Relaxed structures from a DFT study of the Σ57 (445)[1-10] symmetric tilt grain boundary in fcc Al

They can include metastable forms and reference structures, such as a clean host or a free molecule. Learned potentials proposed many of the starting structures, and made any amorphous part.

One form of the boundary (Al130), relaxed in r2SCAN:
130
Lattice="2.8246 0 0 0 21.3256 0 0 0 34.9017" pbc="T T T"
Al 2.118 15.994 0
Al 0.706 13.567 0.233
Al 2.118 11.13 0.509
Al 0.706 8.695 0.8
Al 2.118 6.268 1.066
Al 0.706 3.845 1.301
Al 2.118 1.396 1.584
Al 0.706 20.282 1.891
Al 2.118 17.859 2.161
Al 0.706 15.445 2.369
Al 2.118 13.002 2.6
Al 0.706 10.555 2.899
Al 2.118 8.134 3.203
Al 0.706 5.735 3.452
Al 2.118 3.293 3.639
Al 0.706 0.817 3.954
Al 2.118 19.699 4.311
Al 0.706 17.319 4.586
Al 2.118 14.89 4.706
Al 0.706 12.431 4.94
Al 2.118 9.964 5.313
Al 0.706 7.618 5.69
Al 2.118 5.192 5.811
Al 0.706 2.736 5.935
Al 2.118 0.223 6.347
Al 0.706 19.239 6.923
Al 0.706 14.352 7.021
Al 2.118 16.803 6.987
Al 2.118 11.816 7.246
Al 0.706 9.503 8.031
Al 0.706 4.583 8.135
Al 2.118 7.033 8.095
Al 2.118 2.159 8.177
Al 0.706 12.822 9.274
Al 2.118 15.245 9.317
Al 0.706 17.696 9.357
Al 2.118 20.166 9.421
Al 0.706 1.154 10.206
Al 2.118 3.69 10.43
Al 0.706 6.14 10.464
Al 2.118 8.576 10.528
Al 0.706 10.886 11.104
Al 2.118 13.398 11.516
Al 0.706 15.854 11.641
Al 2.118 18.281 11.761
Al 0.706 20.627 12.138
Al 2.118 1.768 12.512
Al 0.706 4.227 12.745
Al 2.118 6.656 12.865
Al 0.706 9.037 13.141
Al 2.118 11.48 13.497
Al 0.706 13.956 13.812
Al 2.118 16.398 13.999
Al 0.706 18.797 14.248
Al 2.118 21.217 14.553
Al 0.706 2.339 14.851
Al 2.118 4.782 15.082
Al 0.706 7.196 15.29
Al 2.118 9.619 15.56
Al 0.706 12.058 15.868
Al 2.118 14.507 16.15
Al 0.706 16.931 16.386
Al 2.118 19.358 16.652
Al 0.706 0.467 16.942
Al 2.118 2.904 17.218
Al 0.706 5.331 17.451
Al 2.118 7.759 17.684
Al 0.706 10.196 17.96
Al 2.118 12.631 18.25
Al 0.706 15.058 18.516
Al 2.118 17.481 18.752
Al 0.706 19.93 19.035
Al 2.118 1.043 19.342
Al 0.706 3.466 19.612
Al 2.118 5.88 19.82
Al 0.706 8.324 20.051
Al 2.118 10.771 20.35
Al 0.706 13.191 20.654
Al 2.118 15.591 20.903
Al 0.706 18.032 21.09
Al 2.118 20.509 21.405
Al 0.706 1.626 21.762
Al 2.118 4.007 22.037
Al 0.706 6.436 22.157
Al 2.118 8.895 22.391
Al 0.706 11.362 22.764
Al 2.118 13.708 23.141
Al 0.706 16.134 23.262
Al 2.118 18.59 23.386
Al 0.706 21.103 23.798
Al 2.118 2.087 24.374
Al 0.706 4.523 24.438
Al 2.118 6.973 24.472
Al 0.706 9.509 24.696
Al 2.118 11.823 25.482
Al 0.706 14.293 25.545
Al 2.118 16.743 25.586
Al 0.706 19.166 25.628
Al 2.118 8.503 26.725
Al 2.118 3.63 26.808
Al 0.706 6.08 26.767
Al 0.706 1.16 26.871
Al 2.118 20.172 27.657
Al 2.118 15.185 27.915
Al 0.706 17.636 27.881
Al 0.706 12.75 27.979
Al 2.118 10.44 28.555
Al 0.706 7.927 28.967
Al 2.118 5.471 29.091
Al 0.706 3.045 29.212
Al 2.118 0.699 29.589
Al 0.706 19.557 29.963
Al 2.118 17.098 30.196
Al 0.706 14.67 30.316
Al 2.118 12.289 30.591
Al 0.706 9.846 30.948
Al 2.118 7.369 31.263
Al 0.706 4.928 31.45
Al 2.118 2.528 31.699
Al 0.706 0.108 32.003
Al 2.118 18.987 32.302
Al 0.706 16.543 32.533
Al 2.118 14.129 32.741
Al 0.706 11.706 33.011
Al 2.118 9.267 33.318
Al 0.706 6.818 33.601
Al 2.118 4.395 33.837
Al 0.706 1.968 34.103
Al 2.118 20.858 34.393
Al 0.706 18.422 34.669

One form of the boundary (Al138), relaxed in r2SCAN:
138
Lattice="2.8246 0 0 0 21.3256 0 0 0 37.086" pbc="T T T"
Al 0.706 17.871 0.129
Al 2.118 15.463 0.431
Al 0.706 13.057 0.626
Al 2.118 10.626 0.716
Al 0.706 8.185 0.807
Al 2.118 5.724 1.011
Al 0.706 3.258 1.349
Al 2.118 0.826 1.729
Al 0.706 19.734 2.189
Al 2.118 17.301 2.607
Al 0.706 14.92 2.896
Al 0.706 10.053 3.038
Al 2.118 12.489 2.986
Al 2.118 7.617 3.104
Al 0.706 5.16 3.316
Al 2.118 2.687 3.754
Al 0.706 0.346 4.173
Al 2.118 19.197 4.644
Al 2.118 14.411 5.333
Al 0.706 16.874 5.295
Al 0.706 7.06 5.386
Al 2.118 9.491 5.367
Al 0.706 11.944 5.354
Al 2.118 4.579 5.592
Al 0.706 2.336 6.503
Al 2.118 21.208 6.495
Al 0.706 5.513 7.621
Al 2.118 7.914 7.656
Al 0.706 10.339 7.673
Al 2.118 12.79 7.695
Al 0.706 15.257 7.737
Al 2.118 17.736 7.842
Al 0.706 20.1 8.553
Al 2.118 1.279 8.889
Al 0.706 3.588 9.41
Al 2.118 6.101 9.84
Al 0.706 8.553 9.941
Al 2.118 10.997 9.99
Al 0.706 13.438 10.05
Al 2.118 15.864 10.17
Al 0.706 18.224 10.544
Al 2.118 20.662 10.956
Al 0.706 1.731 11.398
Al 2.118 4.181 11.793
Al 0.706 6.664 12.116
Al 2.118 9.113 12.25
Al 0.706 11.55 12.33
Al 2.118 13.977 12.441
Al 0.706 16.374 12.675
Al 2.118 18.784 13.009
Al 0.706 21.199 13.413
Al 2.118 2.312 13.806
Al 0.706 4.759 14.16
Al 2.118 7.211 14.437
Al 0.706 9.647 14.58
Al 2.118 12.079 14.679
Al 0.706 14.502 14.842
Al 2.118 16.925 15.104
Al 0.706 19.35 15.45
Al 2.118 0.461 15.841
Al 0.706 2.895 16.225
Al 2.118 5.317 16.554
Al 0.706 7.745 16.791
Al 2.118 10.173 16.918
Al 0.706 12.607 17.023
Al 2.118 15.047 17.212
Al 0.706 17.492 17.506
Al 2.118 19.934 17.865
Al 0.706 1.044 18.272
Al 2.118 3.455 18.672
Al 0.706 5.863 18.974
Al 2.118 8.269 19.169
Al 0.706 10.699 19.259
Al 2.118 13.141 19.35
Al 0.706 15.602 19.554
Al 2.118 18.067 19.892
Al 0.706 20.499 20.272
Al 2.118 1.592 20.732
Al 0.706 4.025 21.15
Al 2.118 6.405 21.439
Al 0.706 8.837 21.529
Al 2.118 11.273 21.581
Al 0.706 13.709 21.647
Al 2.118 16.166 21.859
Al 0.706 18.639 22.297
Al 2.118 20.98 22.716
Al 0.706 2.129 23.187
Al 2.118 4.451 23.838
Al 0.706 6.914 23.876
Al 2.118 9.382 23.897
Al 0.706 11.835 23.91
Al 2.118 14.265 23.929
Al 0.706 16.747 24.135
Al 0.706 0.117 25.038
Al 2.118 18.989 25.046
Al 0.706 8.536 26.238
Al 2.118 10.987 26.216
Al 0.706 13.411 26.199
Al 2.118 15.813 26.164
Al 2.118 6.069 26.28
Al 0.706 3.59 26.385
Al 2.118 1.226 27.096
Al 0.706 20.046 27.432
Al 2.118 17.738 27.953
Al 0.706 15.224 28.383
Al 0.706 10.329 28.533
Al 2.118 12.773 28.484
Al 2.118 7.888 28.593
Al 0.706 5.462 28.713
Al 2.118 3.101 29.087
Al 0.706 0.663 29.499
Al 2.118 19.595 29.941
Al 0.706 17.145 30.336
Al 2.118 14.662 30.659
Al 0.706 12.213 30.793
Al 2.118 9.775 30.873
Al 0.706 7.349 30.984
Al 2.118 4.952 31.218
Al 0.706 2.541 31.552
Al 2.118 0.126 31.956
Al 0.706 19.014 32.349
Al 2.118 16.566 32.703
Al 0.706 14.115 32.98
Al 2.118 11.679 33.123
Al 0.706 9.246 33.222
Al 2.118 6.823 33.385
Al 0.706 4.4 33.647
Al 2.118 1.976 33.993
Al 0.706 20.865 34.384
Al 2.118 18.431 34.768
Al 0.706 16.009 35.097
Al 2.118 13.58 35.334
Al 0.706 11.152 35.461
Al 2.118 8.718 35.566
Al 0.706 6.279 35.755
Al 2.118 3.833 36.049
Al 0.706 1.391 36.408
Al 2.118 20.282 36.815

One form of the boundary (Al136), relaxed in r2SCAN:
136
Lattice="2.8246 0 0 0 21.3256 0 0 0 36.489" pbc="T T T"
Al 0 15.001 0.238
Al 1.412 12.584 0.431
Al 0 10.138 0.61
Al 1.412 7.674 0.909
Al 0 5.244 1.263
Al 1.412 2.869 1.586
Al 0 0.442 1.807
Al 1.412 19.298 2.087
Al 0 16.841 2.397
Al 1.412 14.455 2.654
Al 0 12.022 2.773
Al 1.412 9.577 2.915
Al 0 7.09 3.302
Al 1.412 4.789 3.837
Al 0 2.38 4.002
Al 1.412 21.234 4.146
Al 0 18.68 4.438
Al 1.412 16.29 4.949
Al 0 13.825 5.018
Al 1.412 11.403 5.098
Al 0 8.975 5.163
Al 0 5.934 6.218
Al 0 0.966 6.377
Al 1.412 3.44 6.351
Al 1.412 19.806 6.473
Al 1.412 8.152 7.259
Al 0 10.626 7.402
Al 1.412 13.041 7.418
Al 0 15.404 7.376
Al 0 17.973 7.943
Al 0 20.653 8.643
Al 1.412 1.726 8.687
Al 0 4.118 8.755
Al 1.412 6.411 9.231
Al 0 8.872 9.546
Al 1.412 11.355 9.71
Al 0 13.825 9.805
Al 1.412 16.298 9.917
Al 0 18.703 10.563
Al 1.412 21.165 10.917
Al 0 2.253 11.06
Al 1.412 4.614 11.32
Al 0 7.031 11.607
Al 1.412 9.495 11.852
Al 0 11.963 12.034
Al 1.412 14.401 12.202
Al 0 16.784 12.509
Al 1.412 19.225 12.922
Al 0 0.355 13.243
Al 1.412 2.77 13.473
Al 0 5.187 13.719
Al 1.412 7.622 13.962
Al 0 10.079 14.181
Al 1.412 12.527 14.396
Al 0 14.943 14.65
Al 1.412 17.349 14.964
Al 0 19.783 15.302
Al 1.412 0.899 15.604
Al 0 3.335 15.856
Al 1.412 5.762 16.1
Al 0 8.194 16.315
Al 1.412 10.635 16.521
Al 0 13.084 16.775
Al 1.412 15.507 17.077
Al 0 17.917 17.392
Al 1.412 20.333 17.69
Al 0 1.46 17.971
Al 1.412 3.901 18.24
Al 0 6.324 18.483
Al 1.412 8.742 18.676
Al 0 11.188 18.855
Al 1.412 13.652 19.154
Al 0 16.082 19.507
Al 1.412 18.457 19.831
Al 0 20.884 20.051
Al 1.412 2.027 20.332
Al 0 4.485 20.642
Al 1.412 6.87 20.899
Al 0 9.303 21.018
Al 1.412 11.749 21.159
Al 0 14.235 21.546
Al 1.412 16.537 22.081
Al 0 18.946 22.246
Al 1.412 0.091 22.391
Al 0 2.646 22.683
Al 1.412 5.036 23.194
Al 0 7.501 23.263
Al 1.412 9.922 23.343
Al 0 12.351 23.408
Al 0 15.392 24.462
Al 1.412 17.885 24.595
Al 0 20.36 24.621
Al 1.412 1.52 24.718
Al 1.412 13.173 25.504
Al 0 5.921 25.621
Al 0 10.7 25.647
Al 1.412 8.284 25.662
Al 0 3.352 26.188
Al 0 0.672 26.887
Al 1.412 19.599 26.932
Al 0 17.208 26.999
Al 1.412 14.915 27.475
Al 0 12.453 27.791
Al 0 7.501 28.05
Al 1.412 9.97 27.954
Al 1.412 5.027 28.162
Al 0 2.622 28.807
Al 1.412 0.161 29.162
Al 0 19.072 29.304
Al 1.412 16.711 29.564
Al 0 14.295 29.852
Al 1.412 11.831 30.097
Al 0 9.362 30.279
Al 1.412 6.924 30.447
Al 0 4.542 30.754
Al 1.412 2.1 31.166
Al 0 20.97 31.488
Al 1.412 18.556 31.717
Al 0 16.139 31.964
Al 1.412 13.704 32.206
Al 0 11.247 32.425
Al 1.412 8.799 32.64
Al 0 6.383 32.894
Al 1.412 3.976 33.209
Al 0 1.542 33.547
Al 1.412 20.427 33.848
Al 0 17.991 34.1
Al 1.412 15.563 34.344
Al 0 13.131 34.56
Al 1.412 10.69 34.766
Al 0 8.242 35.02
Al 1.412 5.819 35.321
Al 0 3.409 35.637
Al 1.412 0.992 35.934
Al 0 19.866 36.216
Al 1.412 17.424 36.485

The cleaved cell (Al130), relaxed in r2SCAN:
130
Lattice="2.8246 0 0 0 21.3256 0 0 0 47.9017" pbc="T T F"
Al 0.707 12.909 6.827
Al 2.119 15.296 7.074
Al 0.707 17.693 7.328
Al 2.119 20.103 7.586
Al 0.707 1.191 7.829
Al 2.119 3.604 8.071
Al 0.707 6.014 8.32
Al 2.119 8.436 8.589
Al 0.707 10.875 8.76
Al 2.119 13.374 9.195
Al 0.707 15.806 9.466
Al 2.119 18.235 9.726
Al 0.707 20.661 9.98
Al 2.119 1.758 10.228
Al 0.707 4.178 10.47
Al 2.119 6.596 10.719
Al 0.707 9.041 10.97
Al 2.119 11.465 11.198
Al 0.707 13.911 11.536
Al 2.119 16.354 11.815
Al 0.707 18.794 12.092
Al 2.119 21.228 12.348
Al 0.707 2.329 12.603
Al 2.119 4.754 12.85
Al 0.707 7.187 13.094
Al 2.119 9.626 13.348
Al 0.707 12.048 13.618
Al 2.119 14.481 13.925
Al 0.707 16.914 14.195
Al 2.119 19.354 14.47
Al 0.707 0.469 14.736
Al 2.119 2.9 14.992
Al 0.707 5.33 15.224
Al 2.119 7.77 15.466
Al 0.707 10.209 15.74
Al 2.119 12.637 16.023
Al 0.707 15.061 16.3
Al 2.119 17.484 16.553
Al 0.707 19.939 16.838
Al 2.119 1.058 17.138
Al 0.707 3.477 17.388
Al 2.119 5.893 17.594
Al 0.707 8.344 17.835
Al 2.119 10.795 18.135
Al 0.707 13.215 18.441
Al 2.119 15.608 18.692
Al 0.707 18.055 18.889
Al 2.119 20.532 19.205
Al 0.707 1.656 19.552
Al 2.119 4.035 19.806
Al 0.707 6.463 19.932
Al 2.119 8.927 20.172
Al 0.707 11.395 20.549
Al 2.119 13.738 20.931
Al 0.707 16.157 21.047
Al 2.119 18.614 21.177
Al 0.707 21.131 21.598
Al 2.119 2.12 22.147
Al 0.707 4.553 22.202
Al 2.119 7.006 22.239
Al 0.707 9.538 22.471
Al 2.119 11.849 23.263
Al 0.707 14.32 23.327
Al 2.119 16.77 23.366
Al 0.707 19.19 23.41
Al 0.707 6.107 24.535
Al 2.119 8.527 24.492
Al 0.707 1.186 24.638
Al 2.119 3.657 24.575
Al 2.119 20.201 25.43
Al 2.119 15.216 25.7
Al 0.707 17.669 25.663
Al 0.707 12.783 25.755
Al 2.119 10.468 26.304
Al 0.707 7.951 26.725
Al 2.119 5.494 26.855
Al 0.707 3.075 26.971
Al 2.119 0.732 27.353
Al 0.707 19.589 27.73
Al 2.119 17.126 27.97
Al 0.707 14.698 28.096
Al 2.119 12.318 28.349
Al 0.707 9.869 28.696
Al 2.119 7.393 29.013
Al 0.707 4.945 29.21
Al 2.119 2.552 29.46
Al 0.707 0.132 29.767
Al 2.119 19.007 30.067
Al 0.707 16.556 30.308
Al 2.119 14.14 30.513
Al 0.707 11.72 30.764
Al 2.119 9.276 31.063
Al 0.707 6.821 31.348
Al 2.119 4.398 31.602
Al 0.707 1.974 31.879
Al 2.119 20.872 32.162
Al 0.707 18.433 32.435
Al 2.119 15.993 32.678
Al 0.707 13.563 32.91
Al 2.119 11.132 33.166
Al 0.707 8.691 33.432
Al 2.119 6.251 33.707
Al 0.707 3.818 33.976
Al 2.119 1.385 34.284
Al 0.707 20.289 34.553
Al 2.119 17.85 34.808
Al 0.707 15.417 35.052
Al 2.119 12.991 35.299
Al 0.707 10.565 35.554
Al 2.119 8.132 35.81
Al 0.707 5.691 36.087
Al 2.119 3.248 36.366
Al 0.707 0.802 36.704
Al 2.119 19.704 36.932
Al 0.707 17.259 37.183
Al 2.119 14.841 37.431
Al 0.707 12.42 37.674
Al 2.119 9.998 37.922
Al 0.707 7.572 38.176
Al 2.119 5.144 38.436
Al 0.707 2.711 38.706
Al 2.119 0.212 39.142
Al 0.707 19.099 39.313
Al 2.119 16.677 39.582
Al 0.707 14.267 39.831
Al 2.119 11.854 40.072
Al 0.707 9.44 40.316
Al 2.119 7.03 40.574
Al 0.707 4.633 40.828
Al 2.119 2.246 41.074

The cleaved cell (Al130), relaxed in r2SCAN:
130
Lattice="2.8246 0 0 0 21.3256 0 0 0 47.9017" pbc="T T F"
Al 2.119 15.361 6.458
Al 0.707 17.742 6.718
Al 2.119 20.14 6.984
Al 0.707 1.222 7.227
Al 2.119 3.638 7.464
Al 0.707 6.044 7.711
Al 2.119 8.461 7.98
Al 0.707 10.885 8.231
Al 2.119 13.317 8.393
Al 0.707 15.814 8.827
Al 2.119 18.247 9.114
Al 0.707 20.682 9.378
Al 2.119 1.781 9.62
Al 0.707 4.2 9.861
Al 2.119 6.614 10.113
Al 0.707 9.048 10.369
Al 2.119 11.488 10.61
Al 0.707 13.903 10.828
Al 2.119 16.348 11.173
Al 0.707 18.797 11.464
Al 2.119 21.245 11.74
Al 0.707 2.341 11.989
Al 2.119 4.762 12.236
Al 0.707 7.195 12.485
Al 2.119 9.638 12.738
Al 0.707 12.07 12.991
Al 2.119 14.484 13.256
Al 0.707 16.913 13.561
Al 2.119 19.363 13.843
Al 0.707 0.478 14.121
Al 2.119 2.906 14.382
Al 0.707 5.334 14.614
Al 2.119 7.778 14.85
Al 0.707 10.226 15.119
Al 2.119 12.653 15.393
Al 0.707 15.063 15.658
Al 2.119 17.488 15.915
Al 0.707 19.945 16.211
Al 2.119 1.064 16.517
Al 0.707 3.486 16.777
Al 2.119 5.899 16.98
Al 0.707 8.355 17.214
Al 2.119 10.807 17.514
Al 0.707 13.224 17.815
Al 2.119 15.612 18.055
Al 0.707 18.056 18.253
Al 2.119 20.538 18.578
Al 0.707 1.662 18.934
Al 2.119 4.043 19.191
Al 0.707 6.471 19.315
Al 2.119 8.936 19.551
Al 0.707 11.404 19.924
Al 2.119 13.749 20.295
Al 0.707 16.165 20.412
Al 2.119 18.617 20.543
Al 0.707 21.133 20.971
Al 2.119 2.121 21.533
Al 0.707 4.558 21.587
Al 2.119 7.01 21.62
Al 0.707 9.55 21.852
Al 2.119 11.863 22.619
Al 0.707 14.326 22.692
Al 2.119 16.772 22.737
Al 0.707 19.191 22.777
Al 0.707 6.114 23.917
Al 2.119 8.531 23.869
Al 0.707 1.184 24.019
Al 2.119 3.661 23.958
Al 2.119 20.193 24.801
Al 0.707 17.664 25.034
Al 0.707 12.778 25.123
Al 2.119 15.211 25.067
Al 2.119 10.464 25.692
Al 0.707 7.953 26.108
Al 2.119 5.496 26.235
Al 0.707 3.072 26.351
Al 2.119 0.728 26.719
Al 0.707 19.583 27.095
Al 2.119 17.117 27.337
Al 0.707 14.689 27.462
Al 2.119 12.318 27.729
Al 0.707 9.868 28.081
Al 2.119 7.391 28.395
Al 0.707 4.938 28.593
Al 2.119 2.545 28.835
Al 0.707 0.128 29.129
Al 2.119 19.005 29.428
Al 0.707 16.545 29.678
Al 2.119 14.133 29.89
Al 0.707 11.715 30.149
Al 2.119 9.274 30.447
Al 0.707 6.817 30.73
Al 2.119 4.389 30.981
Al 0.707 1.965 31.246
Al 2.119 20.859 31.52
Al 0.707 18.424 31.787
Al 2.119 15.983 32.045
Al 0.707 13.552 32.291
Al 2.119 11.125 32.558
Al 0.707 8.684 32.816
Al 2.119 6.241 33.088
Al 0.707 3.809 33.354
Al 2.119 1.377 33.647
Al 0.707 20.284 33.906
Al 2.119 17.848 34.163
Al 0.707 15.404 34.422
Al 2.119 12.983 34.699
Al 0.707 10.553 34.951
Al 2.119 8.112 35.192
Al 0.707 5.668 35.468
Al 2.119 3.228 35.745
Al 0.707 0.79 36.066
Al 2.119 19.707 36.277
Al 0.707 17.263 36.529
Al 2.119 14.84 36.814
Al 0.707 12.415 37.074
Al 2.119 9.955 37.305
Al 0.707 7.526 37.561
Al 2.119 5.109 37.83
Al 0.707 2.688 38.094
Al 2.119 0.21 38.504
Al 0.707 19.14 38.654
Al 2.119 16.764 38.913
Al 0.707 14.379 39.199
Al 2.119 11.729 39.434
Al 0.707 9.308 39.694
Al 2.119 6.934 39.977
Al 0.707 4.56 40.23
Al 2.119 2.188 40.466
Al 0.707 12.935 41.444
